Relaxed structures from a DFT study of the ligand transfer O* + SO2Cl2 → O-SO2Cl* + Cl*, which hands Cl to a top Sn atom (originally bonded to 5 O) on bare rutile SnO2(110)

They can include metastable forms and reference structures, such as a clean host or a free molecule. Learned potentials proposed many of the starting structures, and made any amorphous part.

A slab (Cl2O98SSn48), relaxed in r2SCAN+rVV10 with the first 72 atoms held:
149
Lattice="11.7086 0 0 4.0184 10.9974 0 0 0 30" pbc="T T F"
O 7.163 0.916 6
O 9.784 2.749 6
O 12.405 4.582 6
O 3.318 6.415 6
O 5.939 8.248 6
O 8.56 10.081 6
Sn 5.852 0 7.164
Sn 8.473 1.833 7.164
Sn 11.095 3.666 7.164
Sn 13.716 5.498 7.164
Sn 4.628 7.331 7.164
Sn 7.25 9.164 7.164
O 9.682 0.104 7.285
O 4.644 1.728 7.286
O 12.303 1.937 7.285
O 7.265 3.561 7.286
O 3.216 3.77 7.285
O 9.886 5.394 7.286
O 5.837 5.603 7.285
O 12.507 7.226 7.286
O 8.458 7.436 7.285
O 3.42 9.059 7.286
O 11.079 9.269 7.285
O 6.041 10.892 7.286
Sn 11.706 0 7.57
Sn 2.619 1.833 7.57
Sn 5.24 3.666 7.57
Sn 7.861 5.498 7.57
Sn 10.482 7.331 7.57
Sn 13.104 9.164 7.57
O 7.163 0.916 8.616
O 9.784 2.749 8.616
O 12.405 4.582 8.616
O 3.318 6.415 8.616
O 5.939 8.248 8.616
O 8.56 10.08 8.616
O 11.706 0 9.556
O 2.619 1.833 9.556
O 5.24 3.666 9.556
O 7.861 5.499 9.556
O 10.482 7.332 9.556
O 13.103 9.165 9.556
Sn 7.163 0.916 10.634
Sn 9.784 2.749 10.634
Sn 12.405 4.582 10.634
Sn 3.317 6.415 10.634
Sn 5.939 8.248 10.634
Sn 8.56 10.081 10.634
O 9.226 0.756 10.745
O 5.099 1.077 10.744
O 11.847 2.589 10.745
O 7.72 2.91 10.744
O 2.76 4.421 10.745
O 10.341 4.743 10.744
O 5.381 6.254 10.745
O 12.962 6.576 10.744
O 8.002 8.087 10.745
O 3.875 8.409 10.744
O 10.623 9.92 10.745
O 6.496 10.242 10.744
Sn 1.308 0.916 10.898
Sn 3.929 2.749 10.898
Sn 6.551 4.582 10.898
Sn 9.172 6.415 10.898
Sn 11.793 8.248 10.898
Sn 14.414 10.081 10.898
O 11.706 0 12.166
O 2.619 1.833 12.166
O 5.24 3.666 12.166
O 7.861 5.498 12.166
O 10.482 7.331 12.166
O 13.104 9.164 12.166
O 7.162 0.917 12.718
O 9.783 2.75 12.718
O 12.409 4.585 12.718
O 3.323 6.42 12.723
O 5.932 8.244 12.723
O 8.556 10.079 12.718
Sn 5.85 -0.001 13.98
Sn 8.473 1.833 13.984
Sn 11.096 3.667 13.98
Sn 2.011 5.502 13.989
Sn 4.628 7.332 14.015
Sn 7.245 9.162 13.989
O 9.641 0.163 14.139
O 4.682 1.67 14.137
O 12.264 1.996 14.136
O 7.305 3.504 14.139
O 3.177 3.824 14.143
O 9.927 5.338 14.137
O 12.544 7.173 14.143
O 8.421 7.491 14.143
O 11.037 9.326 14.136
O 6.079 10.84 14.143
Sn 11.706 0.003 14.247
Sn 5.239 3.663 14.247
Sn 7.864 5.498 14.247
O 5.8 5.655 14.153
O 3.456 9.008 14.153
Sn 13.101 9.165 14.247
Sn 2.619 1.833 14.252
Sn 10.482 7.332 14.252
O 7.162 0.916 15.328
O 9.784 2.75 15.328
O 12.399 4.578 15.325
O 3.304 6.406 15.335
O 5.952 8.257 15.335
O 8.566 10.085 15.325
O 11.693 0.038 16.265
O 2.618 1.834 16.273
O 5.252 3.629 16.265
O 7.891 5.475 16.265
O 10.482 7.332 16.273
O 13.072 9.19 16.265
Sn 7.163 0.917 17.308
Sn 9.783 2.75 17.308
Sn 12.402 4.58 17.306
Sn 3.315 6.414 17.337
Sn 5.94 8.249 17.337
Sn 8.563 10.083 17.305
O 5.352 6.296 17.468
O 3.904 8.368 17.47
O 9.187 0.812 17.617
O 5.141 1.025 17.617
O 11.805 2.642 17.619
O 7.758 2.855 17.615
O 2.712 4.469 17.586
O 10.376 4.686 17.617
O 12.99 6.515 17.585
O 7.974 8.149 17.586
O 10.589 9.979 17.618
O 6.543 10.195 17.585
Sn 1.312 0.912 17.719
Sn 3.926 2.755 17.72
Sn 6.546 4.588 17.682
Sn 9.168 6.421 17.72
Sn 11.796 8.243 17.719
Sn 14.417 10.077 17.681
O 2.619 1.833 18.894
O 5.227 3.708 18.883
O 7.826 5.526 18.883
O 10.482 7.332 18.894
O 13.139 9.137 18.882
O 4.03 10.955 18.882
O 3.603 6.613 19.727
O 5.655 8.046 19.728
S 4.619 7.344 20.433
Cl 3.71 8.645 21.61
Cl 5.499 6.082 21.675

A slab (Cl2O98SSn48), relaxed in r2SCAN+rVV10 with the first 72 atoms held:
149
Lattice="11.7086 0 0 4.0184 10.9974 0 0 0 30" pbc="T T F"
O 7.163 0.916 6
O 9.784 2.749 6
O 12.405 4.582 6
O 3.318 6.415 6
O 5.939 8.248 6
O 8.56 10.081 6
Sn 5.852 0 7.164
Sn 8.473 1.833 7.164
Sn 11.095 3.666 7.164
Sn 13.716 5.498 7.164
Sn 4.628 7.331 7.164
Sn 7.25 9.164 7.164
O 9.682 0.104 7.285
O 4.644 1.728 7.286
O 12.303 1.937 7.285
O 7.265 3.561 7.286
O 3.216 3.77 7.285
O 9.886 5.394 7.286
O 5.837 5.603 7.285
O 12.507 7.226 7.286
O 8.458 7.436 7.285
O 3.42 9.059 7.286
O 11.079 9.269 7.285
O 6.041 10.892 7.286
Sn 11.706 0 7.57
Sn 2.619 1.833 7.57
Sn 5.24 3.666 7.57
Sn 7.861 5.498 7.57
Sn 10.482 7.331 7.57
Sn 13.104 9.164 7.57
O 7.163 0.916 8.616
O 9.784 2.749 8.616
O 12.405 4.582 8.616
O 3.318 6.415 8.616
O 5.939 8.248 8.616
O 8.56 10.08 8.616
O 11.706 0 9.556
O 2.619 1.833 9.556
O 5.24 3.666 9.556
O 7.861 5.499 9.556
O 10.482 7.332 9.556
O 13.103 9.165 9.556
Sn 7.163 0.916 10.634
Sn 9.784 2.749 10.634
Sn 12.405 4.582 10.634
Sn 3.317 6.415 10.634
Sn 5.939 8.248 10.634
Sn 8.56 10.081 10.634
O 9.226 0.756 10.745
O 5.099 1.077 10.744
O 11.847 2.589 10.745
O 7.72 2.91 10.744
O 2.76 4.421 10.745
O 10.341 4.743 10.744
O 5.381 6.254 10.745
O 12.962 6.576 10.744
O 8.002 8.087 10.745
O 3.875 8.409 10.744
O 10.623 9.92 10.745
O 6.496 10.242 10.744
Sn 1.308 0.916 10.898
Sn 3.929 2.749 10.898
Sn 6.551 4.582 10.898
Sn 9.172 6.415 10.898
Sn 11.793 8.248 10.898
Sn 14.414 10.081 10.898
O 11.706 0 12.166
O 2.619 1.833 12.166
O 5.24 3.666 12.166
O 7.861 5.498 12.166
O 10.482 7.331 12.166
O 13.104 9.164 12.166
O 7.172 0.925 12.721
O 9.782 2.751 12.731
O 12.393 4.576 12.72
O 3.317 6.418 12.715
O 5.938 8.249 12.719
O 8.559 10.082 12.716
Sn 5.855 0.003 13.975
Sn 8.481 1.839 14.016
Sn 11.084 3.66 14.013
Sn 13.713 5.497 13.971
Sn 4.627 7.332 13.986
Sn 7.249 9.166 13.984
O 9.644 0.158 14.146
O 4.682 1.673 14.14
O 12.266 1.992 14.148
O 3.176 3.827 14.134
O 5.794 5.661 14.134
O 12.545 7.171 14.14
O 8.419 7.495 14.138
O 3.458 9.002 14.14
O 11.04 9.325 14.136
O 6.081 10.838 14.142
Sn 11.706 0 14.248
Sn 2.619 1.835 14.247
O 7.302 3.509 14.15
Sn 5.239 3.666 14.249
O 9.922 5.342 14.153
Sn 7.858 5.501 14.247
Sn 10.482 7.334 14.246
Sn 13.103 9.165 14.248
O 7.152 0.907 15.322
O 12.42 4.588 15.315
O 3.315 6.413 15.326
O 5.939 8.247 15.328
O 8.562 10.081 15.324
O 9.787 2.745 15.374
O 2.628 1.833 16.267
O 5.225 3.678 16.268
O 7.836 5.527 16.262
O 10.478 7.354 16.267
O 13.104 9.154 16.267
O 4.026 10.982 16.264
Sn 7.16 0.916 17.302
Sn 12.407 4.588 17.291
Sn 3.319 6.416 17.309
Sn 5.937 8.248 17.309
Sn 8.558 10.083 17.306
Sn 9.782 2.751 17.406
O 7.736 2.851 17.549
O 10.389 4.711 17.52
O 9.175 0.794 17.559
O 5.134 1.021 17.596
O 11.831 2.656 17.569
O 2.721 4.48 17.611
O 5.343 6.312 17.613
O 13.001 6.523 17.604
O 7.962 8.145 17.607
O 3.912 8.355 17.602
O 10.58 9.976 17.604
O 6.533 10.186 17.597
Sn 1.307 0.92 17.692
Sn 3.931 2.75 17.717
Sn 6.551 4.576 17.713
Sn 9.17 6.416 17.684
Sn 11.794 8.255 17.712
Sn 14.408 10.086 17.713
O 11.698 0.023 18.875
O 2.625 1.815 18.885
O 5.237 3.668 18.888
O 7.888 5.475 18.872
O 10.473 7.337 18.882
O 13.106 9.16 18.887
O 9.723 2.717 19.691
Cl 10.638 5.169 20.664
Cl 12.251 2.539 20.862
S 10.371 3.201 20.898
O 9.751 2.911 22.136

A slab (Cl2O98SSn48), relaxed in r2SCAN+rVV10 with the first 72 atoms held:
149
Lattice="11.7086 0 0 4.0184 10.9974 0 0 0 30" pbc="T T F"
O 7.163 0.916 6
O 9.784 2.749 6
O 12.405 4.582 6
O 3.318 6.415 6
O 5.939 8.248 6
O 8.56 10.081 6
Sn 5.852 0 7.164
Sn 8.473 1.833 7.164
Sn 11.095 3.666 7.164
Sn 13.716 5.498 7.164
Sn 4.628 7.331 7.164
Sn 7.25 9.164 7.164
O 9.682 0.104 7.285
O 4.644 1.728 7.286
O 12.303 1.937 7.285
O 7.265 3.561 7.286
O 3.216 3.77 7.285
O 9.886 5.394 7.286
O 5.837 5.603 7.285
O 12.507 7.226 7.286
O 8.458 7.436 7.285
O 3.42 9.059 7.286
O 11.079 9.269 7.285
O 6.041 10.892 7.286
Sn 11.706 0 7.57
Sn 2.619 1.833 7.57
Sn 5.24 3.666 7.57
Sn 7.861 5.498 7.57
Sn 10.482 7.331 7.57
Sn 13.104 9.164 7.57
O 7.163 0.916 8.616
O 9.784 2.749 8.616
O 12.405 4.582 8.616
O 3.318 6.415 8.616
O 5.939 8.248 8.616
O 8.56 10.08 8.616
O 11.706 0 9.556
O 2.619 1.833 9.556
O 5.24 3.666 9.556
O 7.861 5.499 9.556
O 10.482 7.332 9.556
O 13.103 9.165 9.556
Sn 7.163 0.916 10.634
Sn 9.784 2.749 10.634
Sn 12.405 4.582 10.634
Sn 3.317 6.415 10.634
Sn 5.939 8.248 10.634
Sn 8.56 10.081 10.634
O 9.226 0.756 10.745
O 5.099 1.077 10.744
O 11.847 2.589 10.745
O 7.72 2.91 10.744
O 2.76 4.421 10.745
O 10.341 4.743 10.744
O 5.381 6.254 10.745
O 12.962 6.576 10.744
O 8.002 8.087 10.745
O 3.875 8.409 10.744
O 10.623 9.92 10.745
O 6.496 10.242 10.744
Sn 1.308 0.916 10.898
Sn 3.929 2.749 10.898
Sn 6.551 4.582 10.898
Sn 9.172 6.415 10.898
Sn 11.793 8.248 10.898
Sn 14.414 10.081 10.898
O 11.706 0 12.166
O 2.619 1.833 12.166
O 5.24 3.666 12.166
O 7.861 5.498 12.166
O 10.482 7.331 12.166
O 13.104 9.164 12.166
O 7.161 0.919 12.719
O 9.782 2.751 12.715
O 12.415 4.591 12.72
O 3.317 6.415 12.73
O 5.927 8.242 12.72
O 8.559 10.083 12.716
Sn 5.851 0 13.985
Sn 8.474 1.834 13.985
Sn 11.097 3.668 13.974
Sn 2.014 5.505 14.013
Sn 4.619 7.327 14.013
Sn 7.246 9.163 13.974
O 9.642 0.163 14.136
O 4.681 1.671 14.141
O 12.264 1.994 14.135
O 7.305 3.506 14.141
O 3.177 3.824 14.147
O 9.925 5.339 14.14
O 5.8 5.658 14.147
O 8.418 7.492 14.135
O 11.037 9.327 14.136
O 6.079 10.837 14.14
Sn 11.705 0.002 14.25
Sn 2.617 1.832 14.246
Sn 5.24 3.666 14.244
Sn 7.862 5.5 14.246
O 12.544 7.174 14.15
Sn 10.481 7.333 14.25
O 3.457 9.007 14.15
Sn 13.102 9.167 14.251
O 7.163 0.916 15.328
O 9.786 2.75 15.324
O 12.396 4.572 15.32
O 5.951 8.253 15.32
O 8.558 10.079 15.324
O 3.32 6.412 15.372
O 11.701 0.021 16.268
O 2.617 1.823 16.267
O 5.249 3.652 16.259
O 7.871 5.497 16.267
O 10.464 7.344 16.268
O 13.086 9.189 16.267
Sn 7.164 0.915 17.31
Sn 9.783 2.748 17.306
Sn 12.399 4.585 17.298
Sn 5.939 8.255 17.298
Sn 8.561 10.081 17.306
Sn 3.313 6.421 17.4
O 12.976 6.518 17.543
O 3.925 8.376 17.544
O 9.186 0.814 17.61
O 5.137 1.025 17.6
O 11.807 2.647 17.61
O 7.756 2.856 17.6
O 2.707 4.463 17.571
O 10.373 4.686 17.599
O 5.361 6.318 17.57
O 7.961 8.146 17.61
O 10.582 9.978 17.61
O 6.538 10.192 17.599
Sn 1.306 0.918 17.72
Sn 3.923 2.751 17.688
Sn 6.551 4.589 17.688
Sn 9.171 6.418 17.72
Sn 11.793 8.244 17.712
Sn 14.418 10.079 17.712
O 11.707 0 18.888
O 2.624 1.839 18.888
O 5.226 3.686 18.863
O 7.853 5.496 18.888
O 10.482 7.331 18.888
O 13.112 9.153 18.878
O 3.233 6.534 19.676
Cl 3.026 4.102 21.008
Cl 5.599 5.904 20.997
S 3.609 6.006 20.971
O 3.143 6.679 22.124

A slab (Cl2O98SSn48), relaxed in r2SCAN+rVV10 with the first 72 atoms held:
149
Lattice="11.7086 0 0 4.0184 10.9974 0 0 0 30" pbc="T T F"
O 7.163 0.916 6
O 9.784 2.749 6
O 12.405 4.582 6
O 3.318 6.415 6
O 5.939 8.248 6
O 8.56 10.081 6
Sn 5.852 0 7.164
Sn 8.473 1.833 7.164
Sn 11.095 3.666 7.164
Sn 13.716 5.498 7.164
Sn 4.628 7.331 7.164
Sn 7.25 9.164 7.164
O 9.682 0.104 7.285
O 4.644 1.728 7.286
O 12.303 1.937 7.285
O 7.265 3.561 7.286
O 3.216 3.77 7.285
O 9.886 5.394 7.286
O 5.837 5.603 7.285
O 12.507 7.226 7.286
O 8.458 7.436 7.285
O 3.42 9.059 7.286
O 11.079 9.269 7.285
O 6.041 10.892 7.286
Sn 11.706 0 7.57
Sn 2.619 1.833 7.57
Sn 5.24 3.666 7.57
Sn 7.861 5.498 7.57
Sn 10.482 7.331 7.57
Sn 13.104 9.164 7.57
O 7.163 0.916 8.616
O 9.784 2.749 8.616
O 12.405 4.582 8.616
O 3.318 6.415 8.616
O 5.939 8.248 8.616
O 8.56 10.08 8.616
O 11.706 0 9.556
O 2.619 1.833 9.556
O 5.24 3.666 9.556
O 7.861 5.499 9.556
O 10.482 7.332 9.556
O 13.103 9.165 9.556
Sn 7.163 0.916 10.634
Sn 9.784 2.749 10.634
Sn 12.405 4.582 10.634
Sn 3.317 6.415 10.634
Sn 5.939 8.248 10.634
Sn 8.56 10.081 10.634
O 9.226 0.756 10.745
O 5.099 1.077 10.744
O 11.847 2.589 10.745
O 7.72 2.91 10.744
O 2.76 4.421 10.745
O 10.341 4.743 10.744
O 5.381 6.254 10.745
O 12.962 6.576 10.744
O 8.002 8.087 10.745
O 3.875 8.409 10.744
O 10.623 9.92 10.745
O 6.496 10.242 10.744
Sn 1.308 0.916 10.898
Sn 3.929 2.749 10.898
Sn 6.551 4.582 10.898
Sn 9.172 6.415 10.898
Sn 11.793 8.248 10.898
Sn 14.414 10.081 10.898
O 11.706 0 12.166
O 2.619 1.833 12.166
O 5.24 3.666 12.166
O 7.861 5.498 12.166
O 10.482 7.331 12.166
O 13.104 9.164 12.166
O 7.129 0.93 12.718
O 9.821 2.76 12.725
O 3.293 6.385 12.724
O 5.937 8.285 12.716
O 8.543 10.106 12.736
O 12.412 4.571 12.754
Sn 4.62 7.329 13.948
Sn 8.478 1.839 13.951
Sn 7.256 9.173 14.022
Sn 9.862 10.994 14.024
O 9.632 0.157 14.09
O 7.313 3.515 14.118
Sn 11.109 3.685 14.064
Sn 13.692 5.491 14.064
O 5.804 5.667 14.088
O 8.417 7.498 14.124
O 3.447 8.999 14.119
O 11.036 9.329 14.124
O 4.668 1.682 14.2
O 12.276 1.986 14.193
Sn 5.256 3.683 14.204
O 3.179 3.812 14.192
O 9.919 5.348 14.159
Sn 7.861 5.51 14.25
O 12.539 7.179 14.159
Sn 13.094 9.168 14.25
O 6.075 10.854 14.2
Sn 15.703 10.99 14.205
Sn 2.614 1.84 14.25
Sn 10.477 7.339 14.256
O 7.189 0.917 15.313
O 9.767 2.719 15.317
O 3.351 6.423 15.315
O 5.93 8.219 15.306
O 12.405 4.581 15.438
O 8.569 10.071 15.382
O 5.325 3.744 16.201
O 15.618 10.952 16.204
O 7.831 5.551 16.269
O 10.448 7.382 16.269
O 13.065 9.211 16.269
O 2.61 1.851 16.371
Sn 7.169 0.924 17.295
Sn 9.783 2.744 17.3
Sn 3.322 6.418 17.298
Sn 5.931 8.241 17.286
O 5.133 1.097 17.436
Sn 8.538 10.108 17.418
O 6.462 10.214 17.398
Sn 1.188 0.842 17.505
O 11.812 2.575 17.486
Sn 4.041 2.848 17.507
O 2.783 4.455 17.479
Sn 12.393 4.601 17.549
O 10.324 4.668 17.491
O 13.037 6.569 17.491
O 9.186 0.814 17.63
O 7.753 2.862 17.581
O 5.34 6.314 17.621
O 7.927 8.167 17.645
O 3.91 8.364 17.579
O 10.573 10.018 17.647
Sn 6.593 4.617 17.733
Sn 9.175 6.425 17.713
Sn 11.785 8.252 17.714
Sn 14.37 10.056 17.73
O 5.24 3.653 18.832
O 4.044 10.984 18.835
O 7.879 5.519 18.907
O 10.492 7.321 18.875
O 13.086 9.155 18.907
O 2.824 1.559 19.02
O 8.16 10.547 19.55
Cl 12.497 4.453 19.901
S 3.549 0.776 20.117
O 4.417 1.59 20.877
Cl 2.055 0.125 21.261

A slab (Cl2O98SSn48), relaxed in r2SCAN+rVV10 with the first 72 atoms held:
149
Lattice="11.7086 0 0 4.0184 10.9974 0 0 0 30" pbc="T T F"
O 7.163 0.916 6
O 9.784 2.749 6
O 12.405 4.582 6
O 3.318 6.415 6
O 5.939 8.248 6
O 8.56 10.081 6
Sn 5.852 0 7.164
Sn 8.473 1.833 7.164
Sn 11.095 3.666 7.164
Sn 13.716 5.498 7.164
Sn 4.628 7.331 7.164
Sn 7.25 9.164 7.164
O 9.682 0.104 7.285
O 4.644 1.728 7.286
O 12.303 1.937 7.285
O 7.265 3.561 7.286
O 3.216 3.77 7.285
O 9.886 5.394 7.286
O 5.837 5.603 7.285
O 12.507 7.226 7.286
O 8.458 7.436 7.285
O 3.42 9.059 7.286
O 11.079 9.269 7.285
O 6.041 10.892 7.286
Sn 11.706 0 7.57
Sn 2.619 1.833 7.57
Sn 5.24 3.666 7.57
Sn 7.861 5.498 7.57
Sn 10.482 7.331 7.57
Sn 13.104 9.164 7.57
O 7.163 0.916 8.616
O 9.784 2.749 8.616
O 12.405 4.582 8.616
O 3.318 6.415 8.616
O 5.939 8.248 8.616
O 8.56 10.08 8.616
O 11.706 0 9.556
O 2.619 1.833 9.556
O 5.24 3.666 9.556
O 7.861 5.499 9.556
O 10.482 7.332 9.556
O 13.103 9.165 9.556
Sn 7.163 0.916 10.634
Sn 9.784 2.749 10.634
Sn 12.405 4.582 10.634
Sn 3.317 6.415 10.634
Sn 5.939 8.248 10.634
Sn 8.56 10.081 10.634
O 9.226 0.756 10.745
O 5.099 1.077 10.744
O 11.847 2.589 10.745
O 7.72 2.91 10.744
O 2.76 4.421 10.745
O 10.341 4.743 10.744
O 5.381 6.254 10.745
O 12.962 6.576 10.744
O 8.002 8.087 10.745
O 3.875 8.409 10.744
O 10.623 9.92 10.745
O 6.496 10.242 10.744
Sn 1.308 0.916 10.898
Sn 3.929 2.749 10.898
Sn 6.551 4.582 10.898
Sn 9.172 6.415 10.898
Sn 11.793 8.248 10.898
Sn 14.414 10.081 10.898
O 11.706 0 12.166
O 2.619 1.833 12.166
O 5.24 3.666 12.166
O 7.861 5.498 12.166
O 10.482 7.331 12.166
O 13.104 9.164 12.166
O 7.163 0.88 12.716
O 9.808 2.781 12.724
O 3.28 6.405 12.725
O 5.972 8.235 12.718
O 8.576 10.057 12.736
O 12.397 4.593 12.754
Sn 8.481 1.835 13.948
Sn 4.624 7.325 13.951
Sn 7.258 9.168 14.024
Sn 9.864 10.989 14.022
O 9.654 0.166 14.118
O 4.684 1.667 14.125
O 7.297 3.497 14.088
Sn 11.118 3.674 14.064
Sn 13.701 5.48 14.064
O 5.788 5.65 14.117
O 3.469 9.008 14.09
O 6.084 10.834 14.125
O 12.271 1.986 14.158
Sn 5.24 3.655 14.25
O 3.182 3.817 14.158
O 9.922 5.352 14.193
Sn 7.845 5.482 14.204
O 12.534 7.179 14.194
O 8.433 7.483 14.2
Sn 13.126 9.173 14.205
O 11.044 9.308 14.2
Sn 4.026 10.994 14.25
Sn 2.624 1.826 14.256
Sn 10.487 7.325 14.25
O 7.171 0.946 15.306
O 9.75 2.742 15.315
O 3.335 6.446 15.317
O 5.912 8.247 15.313
O 12.404 4.584 15.438
O 8.551 10.091 15.382
O 7.776 5.421 16.201
O 13.21 9.211 16.204
O 2.653 1.783 16.27
O 5.27 3.614 16.269
O 4.054 10.951 16.269
O 10.491 7.314 16.37
Sn 7.17 0.924 17.286
Sn 9.779 2.747 17.298
Sn 3.319 6.421 17.3
Sn 5.932 8.241 17.295
O 7.968 8.068 17.436
O 10.658 9.949 17.398
Sn 8.582 10.055 17.418
O 11.772 2.597 17.493
O 2.777 4.497 17.489
Sn 12.417 4.565 17.549
O 10.319 4.71 17.48
Sn 9.06 6.317 17.507
O 12.997 6.591 17.484
Sn 11.913 8.323 17.505
O 9.191 0.802 17.581
O 5.174 0.998 17.646
O 7.761 2.851 17.623
O 5.348 6.303 17.581
O 3.915 8.351 17.629
O 6.547 10.145 17.648
Sn 1.316 0.914 17.715
Sn 3.927 2.74 17.713
Sn 6.508 4.548 17.734
Sn 14.457 10.107 17.73
O 7.861 5.512 18.832
O 13.076 9.179 18.835
O 0.015 0.01 18.907
O 2.61 1.843 18.875
O 5.221 3.648 18.907
O 10.278 7.605 19.02
O 8.963 9.616 19.55
Cl 12.321 4.714 19.9
S 9.553 8.388 20.117
O 8.684 7.574 20.876
Cl 11.047 9.036 21.262

A slab (Cl2O98SSn48), relaxed in r2SCAN+rVV10 with the first 72 atoms held:
149
Lattice="11.7086 0 0 4.0184 10.9974 0 0 0 30" pbc="T T F"
O 7.163 0.916 6
O 9.784 2.749 6
O 12.405 4.582 6
O 3.318 6.415 6
O 5.939 8.248 6
O 8.56 10.081 6
Sn 5.852 0 7.164
Sn 8.473 1.833 7.164
Sn 11.095 3.666 7.164
Sn 13.716 5.498 7.164
Sn 4.628 7.331 7.164
Sn 7.25 9.164 7.164
O 9.682 0.104 7.285
O 4.644 1.728 7.286
O 12.303 1.937 7.285
O 7.265 3.561 7.286
O 3.216 3.77 7.285
O 9.886 5.394 7.286
O 5.837 5.603 7.285
O 12.507 7.226 7.286
O 8.458 7.436 7.285
O 3.42 9.059 7.286
O 11.079 9.269 7.285
O 6.041 10.892 7.286
Sn 11.706 0 7.57
Sn 2.619 1.833 7.57
Sn 5.24 3.666 7.57
Sn 7.861 5.498 7.57
Sn 10.482 7.331 7.57
Sn 13.104 9.164 7.57
O 7.163 0.916 8.616
O 9.784 2.749 8.616
O 12.405 4.582 8.616
O 3.318 6.415 8.616
O 5.939 8.248 8.616
O 8.56 10.08 8.616
O 11.706 0 9.556
O 2.619 1.833 9.556
O 5.24 3.666 9.556
O 7.861 5.499 9.556
O 10.482 7.332 9.556
O 13.103 9.165 9.556
Sn 7.163 0.916 10.634
Sn 9.784 2.749 10.634
Sn 12.405 4.582 10.634
Sn 3.317 6.415 10.634
Sn 5.939 8.248 10.634
Sn 8.56 10.081 10.634
O 9.226 0.756 10.745
O 5.099 1.077 10.744
O 11.847 2.589 10.745
O 7.72 2.91 10.744
O 2.76 4.421 10.745
O 10.341 4.743 10.744
O 5.381 6.254 10.745
O 12.962 6.576 10.744
O 8.002 8.087 10.745
O 3.875 8.409 10.744
O 10.623 9.92 10.745
O 6.496 10.242 10.744
Sn 1.308 0.916 10.898
Sn 3.929 2.749 10.898
Sn 6.551 4.582 10.898
Sn 9.172 6.415 10.898
Sn 11.793 8.248 10.898
Sn 14.414 10.081 10.898
O 11.706 0 12.166
O 2.619 1.833 12.166
O 5.24 3.666 12.166
O 7.861 5.498 12.166
O 10.482 7.331 12.166
O 13.104 9.164 12.166
O 7.193 0.904 12.719
O 9.823 2.744 12.743
O 3.291 6.41 12.723
O 5.934 8.259 12.716
O 8.549 10.087 12.72
O 12.407 4.549 12.755
Sn 5.858 0.001 13.978
Sn 8.493 1.842 14.001
Sn 4.624 7.321 13.964
Sn 7.252 9.159 13.991
O 4.696 1.673 14.093
O 7.309 3.507 14.121
Sn 11.105 3.67 14.094
O 9.917 5.34 14.148
Sn 13.696 5.482 14.051
O 5.8 5.657 14.134
O 12.535 7.168 14.115
O 8.414 7.492 14.135
O 11.029 9.321 14.122
O 9.66 0.149 14.186
Sn 2.639 1.838 14.21
O 12.275 1.966 14.215
O 3.193 3.825 14.151
O 3.462 9.014 14.163
Sn 13.091 9.15 14.202
O 6.071 10.832 14.167
Sn 4.019 10.99 14.243
Sn 5.254 3.662 14.251
Sn 7.863 5.493 14.251
Sn 10.479 7.322 14.252
O 7.145 0.923 15.317
O 3.338 6.454 15.315
O 5.929 8.254 15.323
O 8.546 10.095 15.337
O 9.755 2.735 15.372
O 12.409 4.598 15.422
O 2.757 1.782 16.208
O 13.05 9.111 16.197
O 5.312 3.617 16.27
O 7.83 5.513 16.268
O 10.448 7.344 16.265
O 4.055 10.917 16.363
Sn 7.157 0.903 17.299
O 11.855 2.573 17.347
Sn 3.324 6.417 17.299
Sn 5.957 8.224 17.301
Sn 8.555 10.085 17.323
O 9.192 0.728 17.443
Sn 9.811 2.712 17.406
O 2.802 4.475 17.422
Sn 1.404 0.994 17.514
Sn 12.424 4.581 17.532
O 10.348 4.65 17.507
O 13.039 6.576 17.453
Sn 14.311 9.989 17.524
O 5.134 1.013 17.642
O 5.338 6.314 17.598
O 7.963 8.158 17.608
O 3.935 8.398 17.648
O 10.586 9.962 17.584
Sn 3.966 2.787 17.72
O 7.772 2.803 17.656
Sn 6.574 4.561 17.725
Sn 9.181 6.368 17.709
Sn 11.765 8.198 17.714
O 6.483 10.192 17.657
O 2.6 1.829 18.824
O 13.11 9.159 18.828
O 5.256 3.678 18.907
O 7.846 5.515 18.889
O 10.456 7.318 18.884
O 11.501 0.226 19.029
O 10.208 2.252 19.56
Cl 12.531 4.655 19.88
S 10.751 1.011 20.126
O 9.842 0.189 20.829
Cl 12.229 1.554 21.333
